Relaxed structures: Pm-3m TbMg(110) on Pnma TiSi(001)

6 cells of TbMg(110) on 5 of TiSi(001), with [1-11] along [100]; the film is strained by −0.9% and −2.3% in the plane and +0.9% along its normal. The learned potential PET-MAD placed the film on the substrate, for up to three pairs of terminations. DFT then relaxed up to 6 Å on each side of the interface, with the rest of the substrate held and the rest of the film rigid, and the same atoms of each slab alone.

The interface (30 Mg, 50 Si, 30 Tb and 50 Ti atoms), relaxed in r2SCAN+rVV10:
160
Lattice="0 6.4998 0 -18.1347 0 0 0 0 38.4" pbc="T T F"
Si -15.416 0.216 7.12
Si -11.789 0.216 7.12
Si -8.162 0.216 7.12
Si -4.535 0.216 7.12
Si -0.908 0.216 7.12
Ti -17.23 1.908 7.218
Ti -13.604 1.908 7.218
Ti -9.977 1.908 7.218
Ti -6.35 1.908 7.218
Ti -2.723 1.908 7.218
Si -15.417 3.554 8.045
Si -11.79 3.554 8.045
Si -8.163 3.554 8.045
Si -4.536 3.554 8.045
Si -0.909 3.554 8.045
Ti -17.23 5.382 8.28
Ti -13.603 5.382 8.28
Ti -9.976 5.382 8.28
Ti -6.349 5.382 8.28
Ti -2.722 5.382 8.28
Ti -15.416 1.163 9.568
Ti -11.789 1.163 9.568
Ti -8.162 1.163 9.568
Ti -4.535 1.163 9.568
Ti -0.908 1.163 9.568
Si -17.229 2.981 9.602
Si -13.602 2.981 9.602
Si -9.975 2.981 9.602
Si -6.348 2.981 9.602
Si -2.721 2.981 9.602
Ti -15.415 4.403 10.727
Ti -11.788 4.403 10.727
Ti -8.161 4.403 10.727
Ti -4.534 4.403 10.727
Ti -0.907 4.403 10.727
Si -17.229 6.213 10.679
Si -13.602 6.213 10.679
Si -9.975 6.213 10.679
Si -6.348 6.213 10.679
Si -2.721 6.213 10.679
Ti -17.228 2.107 12.015
Ti -13.601 2.107 12.015
Ti -9.974 2.107 12.015
Ti -6.347 2.107 12.015
Ti -2.72 2.107 12.015
Si -15.415 0.286 12.098
Si -11.787 0.286 12.098
Si -8.161 0.286 12.098
Si -4.534 0.286 12.098
Si -0.907 0.286 12.098
Si -15.415 3.536 13.148
Si -11.787 3.536 13.148
Si -8.161 3.536 13.148
Si -4.534 3.536 13.148
Si -0.907 3.536 13.148
Ti -17.229 5.347 13.218
Ti -13.6 5.348 13.228
Ti -9.974 5.349 13.22
Ti -6.343 5.357 13.226
Ti -2.721 5.362 13.243
Ti -15.406 1.131 14.512
Ti -11.791 1.135 14.529
Ti -8.156 1.141 14.495
Ti -0.917 1.145 14.519
Ti -4.531 1.155 14.522
Si -17.231 2.956 14.594
Si -13.601 2.957 14.6
Si -9.974 2.961 14.582
Si -6.344 2.971 14.584
Si -2.719 2.968 14.609
Si -17.242 6.211 15.607
Si -9.984 6.206 15.627
Si -6.335 6.239 15.646
Ti -15.421 4.366 15.743
Ti -8.158 4.406 15.7
Ti -4.53 4.428 15.696
Si -13.581 6.184 15.655
Si -2.729 6.239 15.68
Ti -11.785 4.343 15.776
Ti -0.914 4.369 15.775
Ti -9.972 2.097 16.948
Ti -17.233 2.093 16.979
Ti -13.602 2.082 16.992
Ti -6.336 2.121 16.962
Ti -2.728 2.14 17.036
Si -15.412 0.25 17.081
Si -8.168 0.292 17.105
Si -11.767 0.253 17.177
Si -4.536 0.309 17.23
Si -0.922 0.302 17.162
Ti -17.26 5.233 17.982
Si -8.151 3.404 18.116
Si -4.561 3.567 18.081
Ti -13.593 5.234 18.131
Ti -9.913 5.194 18.069
Ti -2.706 5.239 18.126
Ti -6.398 5.272 18.088
Si -15.415 3.425 18.23
Si -11.807 3.36 18.269
Si -0.854 3.357 18.332
Mg -16.103 0.91 19.638
Mg -7.972 1.002 19.746
Tb -11.191 0.948 19.958
Tb -4.746 1.55 19.977
Tb -1.136 0.657 20.075
Mg -4.711 5.002 20.497
Tb -13.77 2.836 20.558
Tb -17.038 4.044 20.561
Mg -11.027 4.311 20.645
Mg -2.084 3.693 20.663
Tb -7.867 4.376 20.719
Mg -13.864 5.949 20.935
Tb -6.46 0.311 22.97
Mg -3.398 1.664 23.032
Mg -9.591 5.898 23.047
Tb -15.54 0.738 23.133
Mg -6.105 3.506 23.143
Mg -0.249 5.773 23.14
Mg -12.385 1.35 23.16
Tb -9.371 2.604 23.22
Tb -0.344 2.55 23.27
Mg -15.452 3.955 23.278
Tb -3.259 4.961 23.261
Tb -12.46 4.639 23.42
Tb -10.904 0.432 25.901
Tb -1.837 0.432 25.901
Mg -16.949 1.515 25.901
Mg -7.882 1.515 25.901
Tb -13.927 2.598 25.901
Tb -4.859 2.598 25.901
Mg -10.904 3.682 25.901
Mg -1.837 3.682 25.901
Tb -16.949 4.765 25.901
Tb -7.882 4.765 25.901
Mg -13.927 5.848 25.901
Mg -4.859 5.848 25.901
Mg -12.416 1.517 28.548
Mg -3.349 1.517 28.548
Mg -15.438 3.683 28.548
Mg -6.371 3.683 28.548
Mg -9.394 5.85 28.548
Mg -0.326 5.85 28.548
Tb -15.441 0.431 28.646
Tb -6.374 0.431 28.646
Tb -9.396 2.598 28.646
Tb -0.329 2.598 28.646
Tb -12.419 4.765 28.646
Tb -3.352 4.765 28.646
Tb -10.909 0.431 31.178
Tb -1.841 0.431 31.178
Tb -13.931 2.598 31.178
Tb -4.864 2.598 31.178
Tb -16.953 4.764 31.178
Tb -7.886 4.764 31.178
Mg -16.953 1.516 31.347
Mg -7.886 1.516 31.347
Mg -10.909 3.683 31.347
Mg -1.841 3.683 31.347
Mg -13.931 5.849 31.347
Mg -4.864 5.849 31.347

The strained slab of Pm-3m TbMg(110) alone (30 Mg and 30 Tb atoms), relaxed in r2SCAN+rVV10:
60
Lattice="0 6.4998 0 -18.1347 0 0 0 0 24" pbc="T T F"
Mg -16.948 1.487 6.522
Mg -7.88 1.487 6.522
Mg -10.903 3.653 6.522
Mg -1.835 3.653 6.522
Mg -13.925 5.82 6.522
Mg -4.858 5.82 6.522
Tb -10.902 0.403 6.79
Tb -1.835 0.403 6.79
Tb -13.925 2.57 6.79
Tb -4.858 2.57 6.79
Tb -16.947 4.736 6.79
Tb -7.88 4.736 6.79
Tb -15.436 0.404 9.239
Tb -6.369 0.404 9.239
Tb -9.391 2.571 9.239
Tb -0.324 2.571 9.239
Tb -12.414 4.737 9.239
Tb -3.346 4.737 9.239
Mg -12.414 1.487 9.383
Mg -3.346 1.487 9.383
Mg -15.436 3.654 9.383
Mg -6.369 3.654 9.383
Mg -9.391 5.82 9.383
Mg -0.324 5.82 9.383
Tb -10.901 0.404 12.004
Tb -1.834 0.404 12.004
Mg -16.946 1.487 12.004
Mg -7.879 1.487 12.004
Tb -13.924 2.571 12.004
Tb -4.856 2.571 12.004
Mg -10.901 3.654 12.004
Mg -1.834 3.654 12.004
Tb -16.946 4.737 12.004
Tb -7.879 4.737 12.004
Mg -13.924 5.82 12.004
Mg -4.856 5.82 12.004
Tb -15.438 0.404 14.749
Tb -6.371 0.404 14.749
Mg -12.413 1.489 14.651
Mg -3.345 1.489 14.651
Tb -9.393 2.57 14.749
Tb -0.326 2.57 14.749
Mg -15.435 3.656 14.651
Mg -6.368 3.656 14.651
Tb -12.416 4.737 14.749
Tb -3.348 4.737 14.749
Mg -9.39 5.822 14.651
Mg -0.323 5.822 14.651
Tb -10.905 0.403 17.281
Tb -1.838 0.403 17.281
Tb -13.928 2.57 17.281
Tb -4.86 2.57 17.281
Tb -16.95 4.736 17.281
Tb -7.883 4.736 17.281
Mg -16.95 1.488 17.45
Mg -7.883 1.488 17.45
Mg -10.905 3.655 17.45
Mg -1.838 3.655 17.45
Mg -13.928 5.822 17.45
Mg -4.86 5.822 17.45
